Relaxed crystal structures

LaRh2Cu2B (Cmm2), relaxed in r2SCAN:
{"group": "Cmm2", "cell": {"a": 5.355, "b": 9.438, "c": 7.107}, "sites": [["La", "2a", 0, 0, 0], ["La", "2a", 0, 0, 0.4766], ["Rh", "2b", 0, 0.5, 0.212], ["Rh", "2b", 0, 0.5, 0.7945], ["Rh", "4c", 0.25, 0.25, 0.1983], ["Cu", "4c", 0.25, 0.25, 0.7881], ["Cu", "4e", 0, 0.3262, 0.5046], ["B", "4e", 0, 0.3388, 0.001]]}

Rh7B3 (P63mc), relaxed in r2SCAN:
{"group": "P6_3mc", "cell": {"a": 7.451, "c": 4.821}, "sites": [["Rh", "2b", "1/3", "2/3", 0.068], ["Rh", "6c", 0.1228, 0.8772, 0.2175], ["Rh", "6c", 0.544, 0.456, 0.0757], ["B", "6c", 0.811, 0.189, 0.3247]]}

Rh3B (P6322), relaxed in r2SCAN:
{"group": "P6_322", "cell": {"a": 4.833, "c": 4.945}, "sites": [["Rh", "6g", 0.3176, 0, 0], ["B", "2c", "1/3", "2/3", 0.25]]}

RhB (Fm-3m), relaxed in r2SCAN:
{"group": "Fm-3m", "cell": {"a": 4.373}, "sites": [["Rh", "4a", 0, 0, 0], ["B", "4b", 0.5, 0.5, 0.5]]}

Rh7B2 (C2/m), relaxed in r2SCAN:
{"group": "C2/m", "cell": {"a": 9.004, "b": 2.773, "c": 9.103, "beta": 104.81}, "sites": [["Rh", "2a", 0, 0, 0], ["Rh", "4i", 0.761, 0, 0.1318], ["Rh", "4i", 0.5275, 0, 0.2751], ["Rh", "4i", 0.8519, 0, 0.4419], ["B", "4i", 0.2117, 0, 0.2923]]}

Rh5B2 (C2/m), relaxed in r2SCAN:
{"group": "C2/m", "cell": {"a": 9.083, "b": 2.809, "c": 6.945, "beta": 111.95}, "sites": [["Rh", "2a", 0, 0, 0], ["Rh", "4i", 0.3246, 0, 0.1975], ["Rh", "4i", 0.1083, 0, 0.4179], ["B", "4i", 0.6628, 0, 0.2295]]}

Rh2B (Pnma), relaxed in r2SCAN:
{"group": "Pnma", "cell": {"a": 5.284, "b": 3.812, "c": 6.836}, "sites": [["Rh", "4c", 0.8796, 0.25, 0.0989], ["Rh", "4c", 0.9983, 0.25, 0.6476], ["B", "4c", 0.2731, 0.25, 0.1022]]}

La2Rh9B6 (P6/mmm), relaxed in r2SCAN:
{"group": "P6/mmm", "cell": {"a": 5.655, "c": 8.513}, "sites": [["La", "2e", 0, 0, 0.2859], ["Rh", "3g", 0.5, 0, 0.5], ["Rh", "6i", 0.5, 0, 0.1631], ["B", "2c", "1/3", "2/3", 0], ["B", "4h", "1/3", "2/3", 0.3338]]}

Rh14B5 (Cm), relaxed in r2SCAN:
{"group": "Cm", "cell": {"a": 12.771, "b": 7.45, "c": 4.771, "beta": 89.08}, "sites": [["Rh", "2a", 0.3333, 0, 0.068], ["Rh", "2a", 0.6682, 0, 0.5683], ["Rh", "2a", 0.1274, 0, 0.2328], ["Rh", "4b", 0.942, 0.1864, 0.2231], ["Rh", "2a", 0.8774, 0, 0.7168], ["Rh", "4b", 0.0643, 0.1799, 0.7353], ["Rh", "2a", 0.5459, 0, 0.0792], ["Rh", "4b", 0.7315, 0.187, 0.0684], ["Rh", "2a", 0.4565, 0, 0.5826], ["Rh", "4b", 0.2722, 0.1801, 0.5686], ["B", "2a", 0.8126, 0, 0.3227], ["B", "4b", 0.0979, 0.2812, 0.3324], ["B", "4b", 0.9051, 0.281, 0.825]]}
